Relaxed structures: VZr on amorphous ZrO2

The learned potential PET-MAD made the oxide and the electrode by melting and quenching. DFT then relaxed the atoms toward forces of 0.1 eV/Å.

A periodic stack of oxide and electrode (O84V33Zr75), relaxed in r2SCAN:
192
Lattice="10.5 0 0 0 10.5 0 0 0 25.6858" pbc="T T T"
O 10.264 8.284 0.133
Zr 3.811 10.492 0.301
Zr 6.456 8.519 0.444
Zr 3.413 3.394 0.455
Zr 7.711 1.824 0.604
O 0.146 5.21 0.835
O 1.591 2.779 1.101
O 6.992 3.752 1.162
O 5.724 6.698 1.225
O 6.709 0.036 1.314
O 9.5 2.72 1.301
O 2 10.366 1.337
O 4.575 8.926 1.37
O 4.354 1.669 1.523
Zr 9.74 6.755 1.475
O 1.988 7.553 1.745
O 3.834 4.837 1.799
O 7.988 8.316 1.897
O 10.144 10.461 2.098
Zr 3.878 7.153 2.346
Zr 0.493 2.209 2.738
O 8.445 5.657 2.739
O 7.68 1.646 2.794
Zr 1.348 9.085 2.857
Zr 8.217 10.028 2.889
Zr 5.47 1.183 3.209
Zr 7.878 3.691 3.259
O 10.288 7.533 3.423
O 3.329 8.712 3.59
O 2.162 3.154 3.673
O 5.777 3.161 3.847
Zr 3.797 4.403 3.815
O 9.8 3.355 3.97
O 2.42 5.854 3.967
O 4.942 6.212 4.022
O 6.459 10.136 4.062
O 0.962 0.917 4.241
O 3.948 0.88 4.484
Zr 8.67 6.601 4.541
O 8.954 9.884 4.823
O 1.298 8.995 5.005
O 7.648 4.853 5.093
Zr 1.413 6.943 5.25
O 7.284 7.715 5.421
Zr 2.117 2.248 5.536
Zr 3.439 9.625 5.464
O 3.944 3.407 5.672
O 10.097 5.892 5.816
Zr 5.376 6.967 5.921
O 3.294 7.481 6.032
Zr 0.081 10.398 6.034
Zr 6.205 3.266 6.104
Zr 9.433 3.794 6.14
Zr 7.188 9.852 6.119
O 5.255 9.037 6.289
O 2.2 0.4 6.456
O 6.274 1.252 6.486
O 0.003 1.951 6.528
O 1.423 3.991 6.659
O 5.375 5.239 7.022
O 7.803 3.443 7.428
Zr 3.399 4.369 7.484
O 8.869 10.12 7.486
Zr 0.553 5.693 7.953
V 2.687 7.527 7.995
Zr 8.897 1.671 8.193
V 1.038 2.784 8.349
V 5.05 9.081 8.272
V 5.681 0.999 8.352
Zr 2.648 0.255 8.485
Zr 10.446 9.249 8.917
Zr 5.271 6.264 9.081
V 7.406 9.909 9.129
Zr 8.193 6.995 9.319
Zr 7.063 3.898 9.457
V 2.744 5.587 9.802
V 3.066 8.242 9.924
Zr 3.832 2.772 10.056
Zr 10.11 4.027 10.376
V 1.166 1.502 10.473
V 6.867 1.453 10.541
V 9.261 1.383 10.821
Zr 0.412 6.909 10.922
V 8.855 9.183 10.902
Zr 4.379 0.002 11.006
Zr 6.237 8.352 11.39
Zr 5.121 4.892 11.979
V 7.805 6.005 11.955
Zr 0.855 9.736 12.083
Zr 1.998 4.532 12.279
Zr 3.343 7.595 12.375
Zr 7.722 3.276 12.663
Zr 7.835 0.143 12.95
V 9.003 7.876 12.924
Zr 2.75 1.568 13.015
V 9.866 5.209 13.079
V 5.375 2.122 13.151
Zr 10.285 2.141 13.502
V 0.88 7.207 13.82
V 6.152 7.083 13.86
Zr 5.037 9.798 14.231
V 3.784 5.574 14.386
V 2.147 9.434 14.658
V 9.978 9.185 14.894
Zr 6.337 4.59 15.039
V 6.698 1.71 15.114
V 3.939 3.262 15.135
Zr 1.181 4.414 15.175
V 3.403 7.549 15.185
V 7.565 9.061 15.167
Zr 8.915 6.419 15.255
V 1.495 1.082 15.491
V 4.081 1.187 15.71
V 8.767 3.719 15.829
V 8.653 0.588 16.107
V 5.896 7.461 16.263
V 10.344 2.336 16.521
Zr 1.133 7.432 16.664
V 5.597 3.031 17.294
Zr 3.901 5.512 17.275
Zr 3.402 9.395 17.259
Zr 6.165 0.073 17.491
Zr 8.529 8.172 17.603
Zr 0.239 10.277 17.675
Zr 2.631 2.406 17.792
V 8.046 2.377 17.774
Zr 7.219 5.274 18.067
Zr 10.396 4.923 18.19
O 1.716 6.019 18.167
V 5.581 7.66 18.512
O 4.429 3.391 18.936
O 8.996 6.343 18.944
O 6.96 8.825 19.135
O 1.38 3.642 19.208
O 4.302 6.406 19.182
O 3.628 9.04 19.39
Zr 2.496 7.264 19.627
O 10.21 0.248 19.658
O 8.214 2.064 19.674
O 5.815 0.736 19.871
O 2.6 1.576 19.86
Zr 10.365 2.384 19.984
Zr 7.948 10.486 19.975
Zr 6.332 3.028 20.131
O 7.109 4.941 20.334
Zr 3.969 0.222 20.545
Zr 7.833 7.02 20.502
Zr 3.047 3.613 20.576
O 8.983 8.708 20.875
O 9.732 4.03 20.96
O 2.265 5.511 21.01
O 1.552 8.253 21.179
Zr 0.124 9.768 21.405
O 6.076 7.411 21.646
O 4.776 4.197 21.76
O 9.807 1.25 21.888
O 2.013 0.046 22.036
O 4.195 1.77 22.074
O 7.215 2.622 22.137
O 4.257 9.303 22.147
O 7.233 10.374 22.116
O 1.782 3.213 22.166
O 8.591 6.441 22.417
Zr 8.637 4.294 22.572
Zr 5.28 5.955 22.747
Zr 1.663 5.342 22.998
Zr 2.523 8.545 23.006
Zr 6.109 8.992 23.049
O 3.397 6.644 23.175
Zr 2.274 1.603 23.262
Zr 8.504 0.957 23.384
Zr 5.504 2.784 23.387
O 10.076 9.597 23.436
O 0.909 7.225 23.488
O 6.773 4.717 23.553
O 10.298 4.883 23.695
Zr 9.371 7.569 23.996
O 8.886 2.91 24.26
O 5.837 7.094 24.352
O 7.724 8.839 24.365
O 6.651 1.605 24.534
O 0.761 1.563 24.573
O 2.137 4.123 24.629
O 2.324 9.835 24.58
O 3.765 1.783 24.678
O 5.202 9.676 24.717
O 4.853 4.229 24.844
O 8.97 0.514 25.381
Zr 0.127 3.559 25.361
O 8.317 6.415 25.508
Zr 0.353 10.237 25.602
Zr 6.528 5.343 25.662

A periodic stack of oxide and electrode (O84V33Zr75), relaxed in r2SCAN:
192
Lattice="10.5 0 0 0 10.5 0 0 0 25.4557" pbc="T T T"
Zr 1.719 5.509 0.011
O 4.547 10.285 0.067
Zr 7.842 2.582 0.213
O 0.62 0.777 0.361
O 8.496 0.712 0.746
Zr 2.068 2.203 0.664
O 4.636 6.75 0.665
O 5.992 1.77 0.923
O 6.404 4.388 0.968
O 2.244 7.315 1.08
O 7.998 6.682 1.206
O 6.532 8.97 1.168
O 0.229 5.92 1.513
O 2.275 4.102 1.575
Zr 4.775 3.474 1.729
O 9.354 9.037 1.706
O 3.599 1.505 1.958
Zr 9.001 5.03 1.966
Zr 5.381 0.108 2.095
Zr 9.984 0.624 2.149
O 8.867 2.858 2.091
O 3.926 9.093 2.269
Zr 0.57 7.809 2.404
O 1.146 1.922 2.689
Zr 3.961 7.092 2.757
Zr 7.561 8.143 2.766
O 1.07 9.8 2.752
O 4.031 5.008 3.044
O 6.027 6.82 2.963
O 7.136 10.303 3.146
O 5.574 3.093 3.572
Zr 1.883 3.932 3.649
O 9.387 7.182 3.552
Zr 2.566 0.518 3.682
O 10.396 4.229 3.7
O 7.81 4.703 3.692
O 2.045 7.254 3.692
O 4.624 0.436 4.143
O 9.342 0.982 4.171
Zr 5.89 5.142 4.293
Zr 8.874 3.061 4.39
O 2.891 2.425 4.564
O 7.209 8.41 4.811
O 4.471 6.929 4.894
Zr 7.576 10.481 5.149
O 2.202 5.023 5.318
O 1.737 10.39 5.445
Zr 4.823 2.196 5.459
O 6.987 1.955 5.551
Zr 8.961 7.398 5.628
O 7.108 6.179 5.828
Zr 2.475 7.064 5.771
O 5.17 4.202 5.925
O 9.973 2.767 6.127
O 0.436 7.26 6.086
O 9.222 9.438 6.057
Zr 10.437 0.722 6.239
Zr 5.726 7.828 6.455
O 6.459 9.819 6.842
O 3.662 8.371 6.905
O 3.976 0.95 7.004
V 2.234 4.661 7.173
Zr 8.065 2.3 7.491
Zr 2.364 10.047 7.592
Zr 7.681 5.382 7.705
V 0.342 3.485 7.819
Zr 4.785 4.597 7.929
Zr 0.231 6.486 8.066
Zr 8.418 9.702 8.129
Zr 5.311 0.07 8.508
Zr 3.077 2.295 8.578
Zr 3.494 7.42 8.937
V 6.139 6.892 9.171
Zr 0.021 1.199 9.449
V 8.478 7.307 9.464
V 1.923 4.838 9.587
V 6.452 2.981 9.769
Zr 9.259 4.067 10.021
V 7.392 1.278 10.099
Zr 0.741 8.785 10.136
V 2.845 10.421 10.137
V 1.568 3.461 10.867
Zr 4.566 4.816 10.857
Zr 5.588 8.681 11.052
Zr 4.56 1.532 11.343
Zr 8.46 9.399 11.518
Zr 10.028 6.732 11.743
Zr 7.359 6.039 11.854
Zr 2.251 6.509 12.073
Zr 8.842 1.904 12.303
Zr 1.543 1.289 12.487
Zr 3.409 9.433 12.685
V 3.25 3.87 13.109
V 6.361 0.39 13.231
V 0.446 9.164 13.248
Zr 6.182 3.406 13.309
Zr 0.291 4.03 13.291
Zr 4.78 6.403 13.48
V 6.723 8.569 13.761
V 8.868 7.821 14.254
V 4.174 1.567 14.39
V 8.691 10.356 14.373
V 8.624 5.126 14.59
V 8.512 2.436 14.717
V 0.335 6.685 14.728
V 2.53 7.926 14.683
V 2.425 5.472 14.918
V 0.198 1.316 14.951
V 2.289 10.453 15.032
V 2.079 2.799 15.123
V 7.011 6.14 15.055
V 4.863 9.183 15.106
V 6.321 0.919 15.515
V 4.287 4.083 15.6
V 10.428 9.009 15.795
V 0.055 4.256 16.085
Zr 6.957 3.626 16.491
Zr 4.854 6.628 16.669
Zr 7.427 8.896 16.801
V 4.287 9.753 16.823
Zr 8.874 1.234 17.013
Zr 9.147 6.33 17.248
Zr 1.742 7.355 17.226
V 2.321 4.426 17.332
Zr 3.494 1.937 17.355
Zr 1.098 10.443 17.534
V 0.702 2.723 17.763
O 7.523 2.58 18.382
Zr 6.131 0.931 18.521
O 7.953 10.388 18.451
O 5.15 6.359 18.733
O 4.634 2.286 19.229
Zr 4.596 4.467 19.169
O 2.61 4.952 19.22
O 1.003 7.175 19.183
O 7.512 7.965 19.182
Zr 5.296 8.303 19.427
O 9.233 5.382 19.498
O 0.351 10.048 19.517
O 0.212 3.201 19.603
Zr 8.558 3.332 19.926
Zr 0.835 5.292 20.075
Zr 8.877 9.639 20.07
O 5.445 10.232 20.108
O 6.834 4.673 20.337
Zr 1.76 8.648 20.471
O 2.627 0.082 20.645
Zr 0.932 1.39 20.565
O 9.188 1.307 20.707
Zr 7.864 6.532 20.713
O 3.666 7.968 20.723
O 9.487 7.86 20.918
O 2.578 2.587 21.011
Zr 4.259 1.237 21.076
O 6.466 2.024 21.228
O 4.405 4.967 21.325
O 6.159 7.492 21.414
O 1.586 6.897 21.765
O 7.773 9.885 21.752
O 8.373 3.53 22.03
O 0.746 4.342 22.033
O 0.671 9.436 22.08
Zr 6.056 3.928 22.238
Zr 3.715 6.563 22.291
Zr 7.939 1.389 22.526
O 8.911 6.051 22.493
O 0.784 1.656 22.576
O 4.798 0.115 22.75
O 4.363 2.707 22.698
Zr 6.14 9.04 22.816
Zr 10.334 7.587 22.866
Zr 2.314 3.225 22.958
Zr 9.722 4.288 23.491
O 6.094 5.369 23.591
O 4.503 7.894 23.63
O 2.884 5.326 23.741
Zr 0.943 0.044 23.879
O 6.606 2.617 23.876
O 9.124 2.193 24.047
O 7.051 0.085 24.059
O 2.63 1.337 24.222
O 7.172 7.916 24.205
O 9.795 9.11 24.19
O 0.262 6.144 24.251
Zr 4.901 1.46 24.408
O 2.056 8.957 24.352
O 1.053 3.601 24.711
O 3.907 3.086 25.325
O 8.779 4.456 25.356
Zr 6.428 6.237 25.361
Zr 3.636 8.534 25.42
Zr 8.146 9.371 25.365

A periodic stack of oxide and electrode (O84V33Zr75), relaxed in r2SCAN:
192
Lattice="10.5 0 0 0 10.5 0 0 0 25.2258" pbc="T T T"
O 2.351 0.292 0.251
Zr 9.659 4.106 0.254
Zr 3.434 7.282 0.302
Zr 8.706 8.943 0.321
O 4.697 8.996 0.277
Zr 6.667 5.563 0.372
O 8.442 2.227 0.457
O 0.933 2.706 0.534
Zr 6.338 2.252 0.904
O 0.591 5.27 0.953
O 1.776 8.137 1.018
O 10.34 10.332 0.981
O 7.173 7.673 1.088
O 4.977 6.309 1.24
O 2.963 3.917 1.53
O 8.306 5.112 1.597
O 9.691 7.741 1.635
O 7.687 10.167 1.586
O 5.122 0.782 1.74
O 5.837 4.059 1.657
Zr 5.802 9.296 2.067
Zr 1.846 9.968 2.147
Zr 9.189 1.18 2.21
Zr 0.845 6.607 2.318
Zr 1.502 2.947 2.605
O 9.848 3.159 2.599
O 2.943 6.606 2.581
Zr 4.234 4.916 2.721
O 7.4 2.187 2.862
Zr 8.123 7.08 2.937
O 0.679 0.995 3.016
O 3.73 9.313 2.998
O 6.146 7.911 3.489
O 1.529 4.583 3.696
Zr 4.172 1.012 3.766
O 3.991 3.054 3.752
Zr 8.22 4.02 3.751
O 9.93 6.21 3.796
O 1.169 8.581 3.805
O 7.215 5.644 3.969
O 6.031 10.382 4.037
O 8.935 0.588 4.155
Zr 3.349 7.648 4.424
O 8.55 8.328 4.505
O 4.347 5.736 4.625
O 2.479 0.484 4.886
Zr 7.21 1.302 4.983
O 6.676 3.251 5.026
Zr 0.3 0.487 5.104
Zr 10.426 7.739 5.333
O 1.828 6.573 5.427
Zr 6.644 8.581 5.394
O 0.773 2.439 5.556
O 9.161 3.979 5.63
Zr 0.838 4.645 5.666
Zr 4.808 3.979 5.798
O 4.623 8.472 5.81
O 4.69 1.714 5.89
O 2.748 3.806 6.408
O 10.141 9.47 6.398
O 6.842 10.326 6.519
Zr 2.642 1.687 6.586
O 9.987 6.164 6.551
O 7.342 7.357 6.849
O 6.071 5.01 7.07
Zr 9.845 2.605 7.255
Zr 8.137 5.357 7.335
V 2.352 6.856 7.28
Zr 8.73 0.097 7.639
Zr 5.659 1.423 7.82
Zr 4.053 9.031 7.821
V 0.44 6.341 8.247
Zr 1.044 9.404 8.167
V 4.894 6.097 8.503
V 5.659 3.972 8.636
Zr 2.63 4.205 8.612
Zr 7.176 7.997 8.849
V 3.348 0.999 9.276
V 10.101 4.294 9.587
V 2.561 7.305 9.629
Zr 7.993 2.474 9.778
Zr 0.501 1.46 10.03
V 9.526 6.697 10.013
V 8.921 9.802 9.956
V 2.86 9.955 10.383
Zr 6.039 0.014 10.539
V 4.954 7.992 10.537
Zr 7.111 5.31 10.69
V 4.257 5.684 10.681
Zr 4.892 2.985 11.119
Zr 1.483 5.515 11.438
V 8.093 8.348 11.444
Zr 0.493 8.736 11.389
V 3.243 7.918 12.023
V 8.726 0.569 12.133
Zr 9.69 3.338 12.408
V 6.922 1.802 12.504
Zr 2.271 2.739 12.506
Zr 3.905 0.058 12.905
Zr 6.242 7.229 12.881
Zr 9.343 6.322 12.988
V 6.536 9.885 13.316
Zr 3.919 5.248 13.633
Zr 0.801 0.295 13.693
V 4.949 2.37 13.934
V 9.142 8.985 13.927
Zr 7.162 4.303 14.136
V 1.124 4.939 14.214
Zr 1.5 7.796 14.268
Zr 8.228 1.431 14.858
Zr 4.538 8.308 14.919
V 0.429 2.652 14.98
V 3.029 1.386 15.342
V 2.926 3.419 15.434
V 7.504 6.77 15.44
V 5.458 0.374 15.488
V 9.705 4.685 15.616
V 7.384 9.183 15.624
V 9.84 7.18 15.884
Zr 10.015 10.096 16.534
Zr 5.712 2.926 16.596
Zr 5.053 5.853 16.628
Zr 1.889 6.024 16.844
Zr 2.691 9.472 16.991
V 7.708 4.933 17.148
V 8.911 2.735 17.159
V 5.66 9.027 17.332
V 7.266 0.53 17.545
Zr 1.417 2.075 17.616
Zr 8.072 7.815 17.979
V 4.485 1.056 18.139
O 0.891 0.03 18.204
O 2.251 7.732 18.334
O 1.595 4.579 18.424
O 4.262 9.584 18.636
O 10.095 2.655 18.744
O 4.272 5.953 18.72
O 8.172 5.838 18.836
Zr 10.026 4.828 18.962
O 2.965 1.984 19.096
O 6.079 7.833 19.108
Zr 0.431 8.193 19.142
Zr 3.521 4.004 19.175
O 7.684 0.779 19.548
Zr 6.498 2.493 19.586
Zr 6.26 5.753 19.61
Zr 9.755 0.753 19.66
Zr 3.847 7.817 19.778
Zr 6.209 9.851 19.983
O 10.229 6.644 20.178
O 5.01 1.093 20.318
O 5.331 4.026 20.41
O 2.535 9.616 20.522
O 10.325 9.482 20.57
O 1.037 1.572 20.783
Zr 2.994 0.958 21.029
O 2.476 4.061 21.012
O 9.735 4.239 21.022
O 2.36 7.131 21.052
O 7.641 8.871 21.175
O 4.864 6.236 21.447
O 5.009 8.764 21.355
O 7.438 5.972 21.579
O 8.914 0.918 21.746
O 7.026 2.806 21.866
Zr 0.746 3.212 21.921
Zr 9.664 5.986 22.249
Zr 1.966 8.778 22.335
Zr 6.39 7.624 22.361
Zr 9.252 9.475 22.368
Zr 5.987 4.44 22.531
Zr 2.971 5.706 22.466
O 0.052 7.794 22.689
O 3.494 0.025 22.828
O 0.967 5.117 22.844
O 4.127 4.037 23.038
O 0.776 10.249 22.994
O 1.963 2.261 23.346
Zr 7.97 1.843 23.386
O 3.141 7.701 23.502
O 9.89 2.728 23.619
O 7.963 8.285 23.671
O 5.934 6.235 23.832
O 9.035 0.082 24.149
O 8.921 5.396 24.095
O 6.34 0.901 24.342
O 6.763 3.715 24.404
Zr 0.543 0.989 24.527
Zr 4.277 0.342 24.632
O 2.941 5.528 24.601
Zr 2.851 3.503 24.77
O 4.377 2.325 25.102
